Relaxed structures: amorphous SiO2/HfO2 with an oxide layer of 75% Ta and 25% W

Each slab has the added oxide between SiO2 below and HfO2 above. Learned potentials melted, quenched and relaxed it. DFT then relaxed only its middle, for up to 12 steps.

A slab (Hf24O117Si24Ta6W2), relaxed in r2SCAN:
173
Lattice="10.5 0 0 0 10.5 0 0 0 30" pbc="T T F"
O 1.002 2.716 5.4
O 2.278 7.878 5.421
O 2.104 0.169 5.462
O 9.487 4.816 5.517
O 1.642 5.239 5.528
O 3.65 2.209 5.665
O 10.461 9.365 5.724
Si 0.465 4.179 5.942
Si 2.14 1.703 6.014
Si 1.547 9.244 6.003
O 4.192 6.049 6.107
Si 2.596 6.413 6.126
O 9.032 7.354 6.107
O 7.857 9.764 6.07
O 6.905 5.936 6.165
O 5.622 3.816 6.264
O 6.033 1.217 6.436
Si 8.516 5.862 6.378
Si 9.152 8.893 6.536
Si 4.952 2.414 6.612
Si 5.515 5.344 6.779
Si 6.982 0.121 7.139
O 0.287 3.91 7.532
O 1.738 9.137 7.607
O 2.01 1.713 7.65
O 2.138 6.531 7.681
O 8.753 5.523 7.942
O 6.092 9.52 7.969
O 8.085 0.843 8.122
O 4.447 2.524 8.163
O 9.304 9.105 8.171
O 5.449 5.414 8.415
O 3.814 0.083 8.53
Si 2.284 7.912 8.504
Si 9.769 4.477 8.632
Si 3.244 1.565 8.693
O 3.886 8.082 8.752
Si 4.805 9.402 8.94
Si 8.821 10.278 9.18
O 8.755 3.557 9.585
O 0.233 5.266 9.651
O 6.398 7.257 9.844
Si 5.577 5.86 9.963
O 1.795 7.675 10.011
O 2.841 2.289 10.054
O 7.803 9.584 10.192
O 9.957 0.359 10.257
O 5.305 9.438 10.499
O 6.632 4.848 10.719
O 4.072 6.083 10.696
Si 6.669 8.579 10.716
Si 8.028 4.021 11.015
Si 10.433 5.788 11.144
O 9.599 7.197 11.08
Si 2.667 6.864 11.174
O 3.128 0.222 11.437
Si 2.659 1.771 11.549
O 1.047 1.778 11.821
O 9.288 4.777 11.77
O 1.449 5.932 11.788
O 7.547 2.8 11.995
W 10.389 0.355 12.12
O 3.08 8.051 12.205
O 7.201 8.05 12.153
Si 8.813 7.842 12.348
O 9.384 9.363 12.396
O 3.355 2.682 12.636
Si 2.971 9.614 12.627
O 1.325 9.936 12.929
O 9.253 1.326 13.098
Si 7.669 1.905 13.348
O 6.673 0.657 13.521
O 9.316 7.092 13.634
O 4.112 9.97 13.673
O 5.275 3.51 14.132
O 7.399 5.42 14.069
Si 3.708 3.118 14.163
O 7.763 2.657 14.788
O 2.793 4.28 14.773
Ta 5.742 9.938 14.845
O 7.21 8.796 15.05
O 3.507 1.849 15.182
O 10.183 4.877 15.182
W 8.912 6.01 15.168
O 0.564 1.479 15.375
Ta 6.245 4.609 15.408
O 4.621 8.592 15.71
O 4.816 5.573 15.943
O 9.477 7.445 16.222
O 2.224 9.992 16.172
Ta 2.008 1.496 16.329
O 6.028 0.388 16.404
O 2.353 6.914 16.441
O 7.717 5.462 16.466
O 8.807 0.353 16.567
Hf 2.898 5 16.649
Ta 7.902 2.03 16.677
Ta 3.142 8.559 16.839
Hf 8.294 8.983 16.765
O 6.236 3.237 16.864
O 1.725 3.284 17.15
O 9.178 3.139 17.206
O 2.018 0.993 18.34
O 4.098 4.544 18.266
O 4.294 8.981 18.322
O 7.087 8.991 18.336
O 9.687 8.745 18.438
O 7.192 1.637 18.542
O 1.677 5.397 18.512
O 4.598 1.718 18.608
O 9.654 5.384 18.562
O 1.79 8.582 18.571
Hf 0.219 3.637 18.668
O 6.718 4.985 18.813
Hf 5.642 10.482 18.849
O 10.103 1.644 18.934
Ta 5.652 3.461 18.938
Hf 0.353 6.984 18.948
Hf 0.41 10.345 19.081
Hf 3.072 1.645 20.067
Hf 3.058 5.149 20.074
Hf 8.187 5.341 20.101
O 4.077 6.839 20.119
Hf 8.134 8.644 20.144
Hf 8.444 1.705 20.211
Hf 3.164 8.56 20.166
O 1.636 3.329 20.301
O 9.31 3.564 20.27
O 4.193 10.395 20.346
O 4.241 3.44 20.417
O 9.437 7.053 20.36
O 9.382 10.327 20.452
O 6.829 10.401 20.524
O 6.784 3.172 20.563
O 1.569 6.933 20.586
O 6.963 7.003 20.618
O 1.647 10.404 20.62
O 2.751 1.658 22.234
O 7.998 1.654 22.222
O 2.755 5.156 22.24
O 8.001 5.161 22.224
O 2.752 8.651 22.233
O 8 8.653 22.228
O 5.472 1.647 22.422
O 0.227 1.657 22.423
O 5.477 5.15 22.431
O 0.228 5.153 22.428
O 5.475 8.647 22.428
O 0.226 8.655 22.422
Hf 1.345 3.405 22.722
Hf 6.588 3.398 22.706
Hf 1.346 6.904 22.719
Hf 6.594 6.9 22.716
Hf 1.343 10.404 22.713
Hf 6.589 10.399 22.711
Hf 4.007 1.646 23.818
Hf 9.255 1.653 23.807
Hf 4.01 5.147 23.824
Hf 9.255 5.153 23.81
Hf 4.007 8.645 23.819
Hf 9.258 8.654 23.81
O 2.715 3.398 24.197
O 5.159 3.393 24.241
O 7.963 3.406 24.173
O 10.403 3.402 24.243
O 2.715 6.905 24.195
O 5.159 6.895 24.246
O 7.965 6.905 24.189
O 10.405 6.905 24.237
O 2.716 10.403 24.185
O 5.158 10.396 24.244
O 7.963 10.409 24.18
O 10.405 10.404 24.236

A slab (Hf24O117Si24Ta6W2), relaxed in r2SCAN:
173
Lattice="10.5 0 0 0 10.5 0 0 0 30" pbc="T T F"
O 3.56 4.599 5.167
O 1.228 3.155 5.37
O 6.222 5.467 5.421
O 5.62 2.829 5.493
O 1.014 5.761 5.519
O 0.452 0.403 5.764
Si 5.069 4.354 5.813
Si 2.032 4.522 5.818
O 8.871 6.285 5.834
O 6.392 0.08 5.878
O 6.923 8.059 5.942
O 0.21 8.219 6.024
Si 7.275 6.494 6.176
Si 0.953 1.858 6.33
Si 10.4 6.647 6.321
Si 6.131 1.59 6.445
Si 10.399 9.663 6.697
Si 7.186 9.444 6.757
O 2.431 1.623 6.94
O 8.786 9.761 6.867
O 7.603 1.926 7.004
O 10.278 2.245 7.385
O 4.848 4.446 7.42
O 2.263 4.556 7.43
O 5.017 1.381 7.598
O 8.531 4.134 7.76
O 7.056 6.276 7.767
Si 8.781 2.547 7.892
O 0.083 6.417 7.931
Si 3.51 1.493 8.132
O 0.661 9.747 8.142
O 6.623 9.384 8.292
Si 3.548 4.322 8.389
Si 7.683 5.137 8.698
O 3.064 0.186 8.941
O 3.448 2.837 9.037
O 4.613 7.846 9.17
Si 1.742 9.78 9.317
O 3.395 5.568 9.447
O 8.573 2.154 9.457
Si 5.93 8.686 9.551
O 6.784 4.146 9.664
O 2.185 8.247 9.769
O 8.583 5.893 9.857
Si 3.36 7.126 9.866
Si 7.536 2.928 10.444
O 0.964 0.041 10.528
O 6.781 7.66 10.458
O 5.547 9.905 10.538
O 6.377 1.919 10.904
Si 8.167 6.987 10.93
O 9.172 8.244 11.215
Si 6.279 0.442 11.511
O 3.538 6.88 11.554
O 8.392 3.431 11.737
O 7.784 10.461 11.916
Si 0.79 0.516 12.05
O 10.483 1.921 12.278
O 7.963 6.313 12.42
Si 8.882 9.352 12.371
O 2.27 0.563 12.674
O 5.237 0.571 12.738
O 10.303 9.963 12.806
Si 9.333 2.863 12.903
W 3.286 7.103 13.343
O 3.62 8.794 13.59
O 10.179 4.029 13.707
O 8.254 8.611 13.679
Ta 3.779 0.398 13.886
O 1.611 6.71 13.908
Si 8.148 7.008 13.867
O 8.297 2.257 14.03
O 4.379 6.208 14.381
O 3.541 2.184 14.487
O 9.482 6.496 14.633
Ta 0.458 5.297 14.824
O 6.867 6.713 14.805
O 2.204 4.365 14.99
O 2.215 10.306 15.181
O 4.992 10.465 15.277
Si 8.238 1.917 15.607
Si 2.811 3.034 15.628
O 8.924 0.463 15.738
O 6.058 4.388 16.006
W 5.718 6.282 16.222
O 6.777 1.784 16.42
O 1.598 2.198 16.4
O 4.961 7.989 16.445
O 9.046 3.003 16.463
O 0.232 4.982 16.62
O 0.438 9.043 16.809
Ta 1.786 0.115 16.878
O 3.857 3.158 16.878
Hf 5.567 9.727 16.985
O 7.51 9.186 17.087
Ta 9.276 9.818 17.2
Ta 5.671 3.098 17.314
O 3.582 0.29 17.443
O 4.295 5.757 17.4
O 7.015 6.412 17.436
O 0.082 0.892 17.625
Hf 0.072 3.174 17.669
O 6.273 4.176 18.774
O 5.241 1.944 18.987
O 1.405 4.431 18.995
O 5.2 9.658 19.017
O 9.216 4.749 19.125
O 1.897 9.881 19.138
O 9.211 9.946 19.121
O 9.554 2.302 19.242
O 1.992 1.883 19.324
Hf 3.732 6.048 19.301
O 1.871 6.998 19.257
O 9.194 7.187 19.334
Hf 7.416 5.969 19.446
Hf 3.74 0.579 19.548
O 5.54 6.912 19.515
Ta 0.233 5.905 19.746
Hf 0.287 0.661 19.778
O 3.833 4.394 20.378
Hf 5.698 3.139 20.66
Hf 2.054 3.305 20.743
Hf 8.958 3.362 20.834
Hf 2.015 8.531 20.785
Hf 5.561 8.582 20.757
Hf 8.889 8.68 20.817
O 7.277 4.562 20.943
O 7.21 9.659 20.929
O 3.721 9.718 21.051
O 3.828 1.987 21.199
O 7.331 2.062 21.196
O 0.274 4.596 21.17
O 3.649 7.179 21.158
O 7.387 7.178 21.194
O 0.256 9.682 21.154
O 0.332 2.006 21.321
O 0.347 7.148 21.258
O 2.04 3.108 22.898
O 5.543 3.111 22.895
O 9.034 3.114 22.899
O 2.056 8.357 22.891
O 5.55 8.361 22.891
O 9.042 8.362 22.898
O 2.045 0.582 23.087
O 5.549 0.585 23.086
O 9.047 0.584 23.09
O 2.049 5.83 23.091
O 5.549 5.832 23.093
O 9.048 5.836 23.101
Hf 0.296 1.698 23.38
Hf 3.797 1.699 23.376
Hf 7.297 1.704 23.378
Hf 0.301 6.945 23.381
Hf 3.8 6.948 23.377
Hf 7.297 6.951 23.383
Hf 2.046 4.362 24.483
Hf 5.545 4.362 24.483
Hf 9.044 4.363 24.488
Hf 2.051 9.61 24.476
Hf 5.55 9.613 24.476
Hf 9.048 9.615 24.481
O 0.306 8.316 24.848
O 3.804 8.319 24.849
O 0.298 0.257 24.907
O 3.798 0.261 24.901
O 7.3 0.264 24.904
O 0.29 3.066 24.854
O 3.796 3.068 24.85
O 7.29 3.07 24.856
O 0.3 5.508 24.913
O 3.795 5.511 24.909
O 7.295 5.513 24.913
O 7.294 8.321 24.855

A slab (Hf24O117Si24Ta6W2), relaxed in r2SCAN:
173
Lattice="10.5 0 0 0 10.5 0 0 0 30" pbc="T T F"
O 8.038 7.598 5.308
O 9.515 9.741 5.331
O 1.297 8.131 5.394
O 1.614 5.299 5.511
O 1.598 0.231 5.558
O 8.597 4.931 5.694
O 2.584 2.646 5.808
O 6.602 9.758 5.787
Si 8.099 9.102 5.938
Si 0.568 9.525 5.891
Si 1.216 6.733 6.234
O 4.185 0.449 6.269
O 0.085 3.268 6.306
Si 1.607 3.85 6.316
Si 8.619 6.443 6.272
Si 2.69 1.112 6.391
O 10.165 6.702 6.674
Si 9.147 3.828 6.769
O 7.977 2.748 6.935
Si 5.559 10.349 6.927
O 8.351 9.051 7.55
O 0.426 9.484 7.518
O 7.773 6.522 7.645
O 2.138 6.81 7.569
O 6.371 1.012 7.674
O 2.039 4.202 7.834
O 2.243 1.185 7.96
O 9.152 0.88 8.135
Si 7.746 1.691 8.131
O 5.19 9.317 8.159
O 9.245 4.48 8.278
Si 9.56 9.828 8.305
Si 2.451 5.575 8.582
Si 8.066 5.465 8.825
O 4.051 5.562 8.828
O 6.657 4.666 8.905
O 2.668 9.254 9.106
Si 2.5 0.381 9.324
Si 4.266 9.397 9.497
O 7.498 2.171 9.645
Si 5.334 5.169 9.747
O 4.065 0.515 9.838
O 9.704 9.417 9.834
O 1.796 5.825 10.049
O 8.683 6.351 9.989
O 1.423 0.812 10.423
O 5.939 6.448 10.547
O 4.836 4.044 10.814
O 4.576 8.502 10.787
Si 7.261 1.605 11.131
O 7.716 0.055 11.222
Si 9.085 9.691 11.299
Si 9.037 6.662 11.502
Si 1.516 5.993 11.638
O 5.758 1.768 11.673
Si 5.391 7.44 11.725
O 10.427 5.998 11.879
O 8.913 8.204 11.887
Si 1.133 0.607 12.007
O 8.115 2.648 12.053
Si 5.006 3.114 12.13
O 10.103 0.09 12.165
O 7.993 5.727 12.335
O 2.029 7.388 12.281
O 2.022 4.678 12.414
O 1.171 2.095 12.631
O 6.361 8.303 12.665
O 2.108 9.994 12.668
O 4.723 6.349 12.764
O 3.653 2.77 12.908
Si 2.14 3.27 13.182
Ta 7.973 4.119 13.228
O 5.945 3.914 13.26
Si 1.85 8.554 13.423
O 9.545 3.708 14.067
O 0.364 8.625 14.076
O 5.842 0.169 14.264
Ta 5.288 5.729 14.516
Ta 6.498 9.072 14.499
O 8.388 9.11 14.587
O 1.69 3.393 14.744
O 2.826 8.252 14.673
O 7.355 5.147 14.823
O 5.431 7.483 15.008
O 3.693 5.05 15.086
O 0.598 0.714 15.187
Hf 10.251 2.52 15.519
Ta 10.016 9.707 15.451
O 8.702 0.983 15.674
O 8.328 3.283 16.395
O 3.029 2.092 16.521
Ta 2.46 4.183 16.537
O 1.633 5.947 16.503
O 5.973 5.565 16.589
Hf 2.493 7.742 16.558
O 6.524 9.382 16.594
O 0.76 8.8 16.7
O 5.892 1.704 16.82
W 7.703 4.874 16.776
O 0.512 3.597 16.945
Ta 7.522 0.452 17.103
O 9.146 5.87 17.063
O 3.896 10.008 17.236
O 9.079 9.591 17.284
W 4.25 1.239 17.462
O 4.078 4.248 17.458
O 4.202 7.324 17.492
O 7.038 4.44 18.496
Hf 0.243 5.548 18.479
O 8.302 1.275 18.624
O 1.96 4.461 18.603
Hf 5.161 5.575 18.596
O 6.735 7.315 18.736
O 1.583 7.462 18.654
Hf 5.222 8.697 18.652
Hf 0.019 9.032 18.728
O 6.127 0.057 18.778
O 1.096 0.177 18.803
O 3.75 1.626 19.164
O 9.686 7.098 19.393
O 9.66 4.326 19.622
O 4.47 6.983 19.912
O 3.7 9.364 19.881
O 4.556 4.315 20.039
O 8.97 9.453 20.034
Hf 2.356 0.377 20.25
Hf 7.512 0.358 20.266
Hf 7.901 3.966 20.348
Hf 7.942 7.569 20.314
Hf 2.71 3.926 20.374
Hf 2.659 7.556 20.4
O 1.724 5.702 20.836
O 1.706 2.216 20.877
O 6.981 2.235 20.866
O 7.113 5.706 20.862
O 1.341 9.127 20.872
O 6.583 9.082 20.852
O 2.744 0.442 22.504
O 7.995 0.442 22.509
O 2.742 3.942 22.506
O 7.994 3.941 22.51
O 2.745 7.442 22.503
O 7.996 7.441 22.509
O 0.216 0.442 22.697
O 5.467 0.442 22.701
O 0.214 3.942 22.701
O 5.465 3.94 22.7
O 0.216 7.442 22.7
O 5.469 7.441 22.7
Hf 1.33 2.193 22.988
Hf 6.582 2.192 22.993
Hf 1.33 5.693 22.987
Hf 6.581 5.69 22.991
Hf 1.332 9.192 22.985
Hf 6.583 9.191 22.99
Hf 3.995 0.44 24.09
Hf 9.247 0.44 24.092
Hf 3.993 3.939 24.091
Hf 9.245 3.941 24.095
Hf 3.995 7.44 24.088
Hf 9.245 7.441 24.093
O 2.699 2.193 24.463
O 5.141 2.191 24.518
O 7.951 2.193 24.468
O 10.393 2.19 24.514
O 2.698 5.696 24.462
O 5.139 5.689 24.513
O 7.949 5.693 24.467
O 10.392 5.692 24.515
O 2.7 9.195 24.46
O 5.141 9.19 24.513
O 7.95 9.194 24.466
O 10.393 9.192 24.513

A slab (Hf24O117Si24Ta6W2), relaxed in r2SCAN:
173
Lattice="10.5 0 0 0 10.5 0 0 0 30" pbc="T T F"
O 3.55 8.438 5.208
O 6.117 7.909 5.269
O 8.722 7.001 5.44
O 0.806 8.001 5.402
O 2.307 5.9 5.649
Si 2.321 7.546 5.83
O 5.354 0.035 5.867
O 6.654 5.325 5.91
Si 4.986 8.916 5.894
Si 7.18 6.887 6
O 6.625 2.439 6.271
Si 10.06 7.42 6.306
O 7.717 10.283 6.736
Si 6.469 0.862 6.792
O 0.992 3.598 6.843
Si 6.401 3.985 6.853
Si 1.484 5.181 6.897
O 0.138 6.085 7.067
O 4.889 4.062 7.422
O 2.421 7.739 7.445
O 9.618 8.591 7.358
O 7.299 7.582 7.486
O 4.834 8.659 7.501
Si 8.091 9.01 7.723
O 7.447 4.266 8.052
O 2.571 5.163 8.123
Si 1.266 2.675 8.178
O 0.709 1.144 8.29
Si 3.432 8.661 8.295
O 2.777 10.134 8.287
O 6.251 1.048 8.416
O 2.889 2.609 8.369
Si 3.678 4.028 8.489
Si 1.569 0.144 9.2
O 7.766 9.492 9.2
O 0.703 3.647 9.314
O 0.593 9.403 9.49
Si 6.822 0.2 9.731
Si 7.584 4.091 9.711
O 4.154 4.554 9.915
O 3.377 8.137 9.854
O 7.766 5.627 10.228
O 8.913 3.308 10.264
O 2.134 0.911 10.494
O 6.301 3.369 10.46
O 9.326 7.719 10.613
O 7.839 1.004 10.705
Si 10.436 3.75 10.704
O 5.731 10.008 10.735
Si 10.46 8.834 10.848
Si 4.874 3.821 11.147
O 10.234 5.281 11.211
Si 8.925 6.261 11.16
Si 2.744 7.835 11.324
O 3.754 2.734 11.645
O 1.189 8.093 11.575
Si 2.281 1.953 11.744
O 0.931 2.926 11.722
O 9.973 10.126 11.675
O 3.108 6.326 11.822
Si 8.598 0.394 12.014
O 5.263 4.908 12.316
Si 6.054 9.536 12.29
O 5.904 7.906 12.537
O 3.524 8.619 12.528
O 7.624 9.767 12.625
O 8.334 6.409 12.667
O 2.311 1.008 13.029
Ta 4.618 6.572 12.957
O 8.929 1.555 13.07
O 5.27 0.04 13.288
O 7.885 3.915 13.446
Si 8.491 5.36 13.867
Hf 3.318 10.101 13.968
Si 8.197 2.484 14.17
O 10.057 5.244 14.247
O 4.334 6.227 14.724
O 6.882 1.773 14.75
O 1.834 3.104 14.933
O 2 8.992 14.925
O 7.658 5.883 15.191
O 3.801 1.244 15.437
O 9.261 2.866 15.358
O 4.728 9.388 15.384
Ta 5.787 0.367 15.585
Ta 0.578 4.357 15.593
O 10.137 9.057 15.872
O 1.851 5.581 16.027
O 7.343 9.731 15.995
Ta 2.621 2.276 16.541
Hf 3.769 5.884 16.732
O 3.68 3.749 16.841
Ta 1.753 8.847 16.76
O 8.994 0.819 16.936
O 0.649 3.002 17.019
O 7.265 3.753 17.007
O 9.473 4.901 16.982
W 7.695 5.467 17.028
O 3.29 7.806 16.972
W 8.843 9.285 16.996
O 1.695 0.314 17.057
O 5.683 0.977 17.348
O 8.243 7.559 17.265
Ta 9.131 2.553 17.374
O 5.864 6.246 17.384
O 0.701 7.47 17.555
O 10.058 9.674 18.506
O 2.66 1.97 18.673
O 3.026 5.814 18.743
O 7.75 2.079 18.867
O 7.773 5.763 18.923
O 7.656 9.385 18.866
O 10.241 2.214 19.012
O 2.199 9.177 19.017
O 5.19 9.189 18.987
Hf 6.356 0.493 19.131
Hf 6.488 7.585 19.056
Hf 1.178 0.544 19.164
Hf 1.278 6.86 19.318
O 0.172 5.258 19.641
O 4.949 3.814 20.109
O 4.908 0.728 20.424
Hf 3.647 2.355 20.423
O 5.089 7.117 20.351
Hf 3.704 9.176 20.37
Hf 9.122 9.285 20.43
Hf 8.933 2.085 20.515
Hf 3.94 5.452 20.496
Hf 9.039 5.793 20.51
O 10.245 7.637 20.466
O 10.281 0.409 20.75
O 7.714 7.564 20.817
O 2.443 0.45 20.872
O 7.683 0.461 20.924
O 2.562 7.409 20.926
O 2.513 3.976 21.012
O 8.228 3.958 20.972
O 3.69 2.222 22.596
O 8.939 2.219 22.594
O 3.691 5.71 22.594
O 8.939 5.716 22.594
O 3.693 9.211 22.59
O 8.945 9.213 22.593
O 1.16 2.214 22.785
O 6.411 2.216 22.788
O 1.161 5.713 22.785
O 6.412 5.714 22.79
O 1.165 9.214 22.792
O 6.416 9.212 22.782
Hf 2.277 0.466 23.075
Hf 7.529 0.466 23.07
Hf 2.28 3.965 23.076
Hf 7.529 3.965 23.076
Hf 2.28 7.463 23.072
Hf 7.532 7.463 23.076
Hf 4.942 2.214 24.181
Hf 10.191 2.214 24.179
Hf 4.942 5.712 24.182
Hf 10.194 5.713 24.179
Hf 4.945 9.211 24.174
Hf 10.192 9.213 24.181
O 3.646 0.467 24.546
O 8.893 0.468 24.547
O 3.649 7.465 24.544
O 0.836 0.466 24.604
O 6.087 0.461 24.595
O 0.84 3.962 24.602
O 3.647 3.971 24.555
O 6.091 3.961 24.606
O 8.898 3.971 24.552
O 0.842 7.462 24.602
O 6.092 7.466 24.602
O 8.899 7.466 24.551

A slab (Hf24O117Si24Ta6W2), relaxed in r2SCAN:
173
Lattice="10.5 0 0 0 10.5 0 0 0 30" pbc="T T F"
O 10.174 3.996 5.263
O 0.719 6.55 5.331
O 10.313 9.225 5.424
O 7.575 3.194 5.565
O 2.319 4.42 5.642
O 6.128 1.006 5.741
O 9.475 1.37 5.655
O 4.923 3.544 5.916
Si 0.816 5 5.896
Si 9.132 2.937 5.972
Si 0.765 8.012 6.035
O 2.261 8.677 6.095
Si 6.217 2.586 6.242
O 4.152 6.164 6.184
Si 10.264 0.127 6.308
O 5.412 8.695 6.318
Si 3.755 4.588 6.415
O 3.888 0.28 6.495
O 1.303 0.606 6.524
Si 5.433 10.312 6.636
Si 2.505 10.096 6.897
Si 4.936 7.294 7.061
O 0.504 5.069 7.494
O 6.242 6.45 7.508
O 9.269 3.171 7.576
O 0.287 7.834 7.579
O 9.679 10.195 7.771
O 6.409 2.52 7.868
O 8.171 8.088 7.929
O 3.454 4.271 7.978
O 6.099 10.469 8.118
Si 9.619 8.668 8.329
Si 9.75 4.507 8.361
O 4.032 7.667 8.365
O 8.523 5.543 8.487
Si 7.463 6.754 8.5
O 2.544 9.824 8.489
Si 6.594 1.3 8.929
Si 3.211 8.636 9.369
Si 3.949 4.367 9.493
O 7.999 0.859 9.654
O 10.187 4.176 9.866
O 5.32 4.837 9.938
O 9.787 8.468 9.887
O 6.999 7.063 10.015
O 2.121 7.614 10.019
O 5.706 1.908 10.187
O 2.77 4.02 10.527
O 4.074 9.356 10.553
O 7.731 3.592 10.816
Si 9.337 3.598 11.119
Si 8.587 0.921 11.203
O 9.764 2.035 11.281
Si 6.541 2.629 11.415
Si 9.634 8.57 11.471
Si 6.982 7.149 11.618
Si 1.87 7.364 11.605
O 9.149 10.051 11.808
O 1.52 5.815 12.01
O 0.609 8.274 12.034
O 7.34 1.39 12.123
Si 2.59 4.559 12.077
O 8.55 7.496 12.067
O 5.94 8.308 12.056
Si 4.409 8.838 12.079
O 3.253 7.723 12.307
O 9.661 4.498 12.404
O 6.576 5.823 12.411
O 5.688 3.338 12.561
O 3.954 5.204 12.583
O 2.067 3.391 13.056
Si 5.454 4.864 13.057
O 4.222 9.775 13.388
Ta 9.999 5.624 13.917
O 10.499 1.91 14.309
O 0.229 7.412 14.348
O 5.482 5.011 14.655
W 1.353 2.818 14.752
O 8.521 5.558 14.78
O 0.665 4.594 14.977
O 3.376 7.44 15.012
O 2.593 1.508 15.113
Ta 3.804 9.091 15.172
O 1.742 9.49 15.446
O 8.805 8.614 15.717
O 5.672 8.739 15.718
W 0.101 8.464 15.871
O 6.781 3.232 16.363
Ta 5.688 4.929 16.526
O 7.388 0.034 16.682
O 1.281 2.745 16.737
O 9.227 2.55 16.839
O 7.117 6.575 16.822
Ta 7.118 8.406 16.828
Hf 1.923 0.689 16.895
O 0.201 7.174 17.03
O 3.693 10.126 16.985
O 4.408 3.651 17.067
O 4.567 6.314 17.146
O 0.089 10.023 17.075
Ta 7.554 1.776 17.204
Hf 10.376 3.194 18.321
O 5.908 8.531 18.499
O 6.006 1.593 18.594
O 0.754 5.026 18.573
O 8.46 8.468 18.609
O 0.74 1.235 18.652
O 3.295 1.415 18.724
O 6.095 4.782 18.693
O 8.74 4.778 18.901
O 8.59 1.429 18.95
Hf 4.58 3.206 19.016
O 3.389 8.387 18.975
Hf 4.506 10.133 18.975
O 3.478 4.936 19.13
Hf 10.001 6.573 19.076
Hf 4.571 6.66 19.082
O 0.457 8.402 19.13
Hf 9.938 10.144 19.17
Ta 7.37 4.822 20.249
O 0.801 3.132 20.274
Hf 7.223 8.446 20.276
Hf 1.977 1.435 20.376
Hf 7.185 1.497 20.419
Hf 1.941 4.861 20.37
O 6.175 6.629 20.388
Hf 1.969 8.38 20.439
O 6.059 10.196 20.393
O 6.054 3.253 20.561
O 0.807 6.544 20.624
O 8.607 6.622 20.701
O 0.82 10.243 20.675
O 3.369 10.21 20.74
O 3.328 3.058 20.804
O 8.585 10.082 20.782
O 8.456 3.233 20.878
O 3.321 6.712 20.859
O 2.182 1.417 22.467
O 7.433 1.42 22.472
O 2.173 4.903 22.47
O 7.423 4.904 22.472
O 2.18 8.407 22.469
O 7.432 8.407 22.47
O 4.707 1.413 22.664
O 9.956 1.409 22.662
O 4.699 4.912 22.671
O 9.95 4.906 22.666
O 4.702 8.408 22.665
O 9.957 8.404 22.658
Hf 3.586 3.16 22.957
Hf 8.833 3.156 22.957
Hf 3.586 6.659 22.957
Hf 8.838 6.655 22.954
Hf 3.592 10.162 22.953
Hf 8.843 10.156 22.952
Hf 0.924 1.409 24.05
Hf 0.922 8.404 24.049
Hf 6.175 1.412 24.054
Hf 0.919 4.904 24.054
Hf 6.17 4.909 24.057
Hf 6.173 8.409 24.051
O 2.21 3.158 24.428
O 7.46 3.16 24.433
O 2.211 6.657 24.425
O 7.463 6.657 24.423
O 2.214 10.161 24.418
O 7.466 10.161 24.419
O 5.019 3.16 24.486
O 10.268 3.156 24.483
O 5.021 6.664 24.487
O 10.271 6.657 24.482
O 5.026 10.16 24.48
O 10.275 10.154 24.477
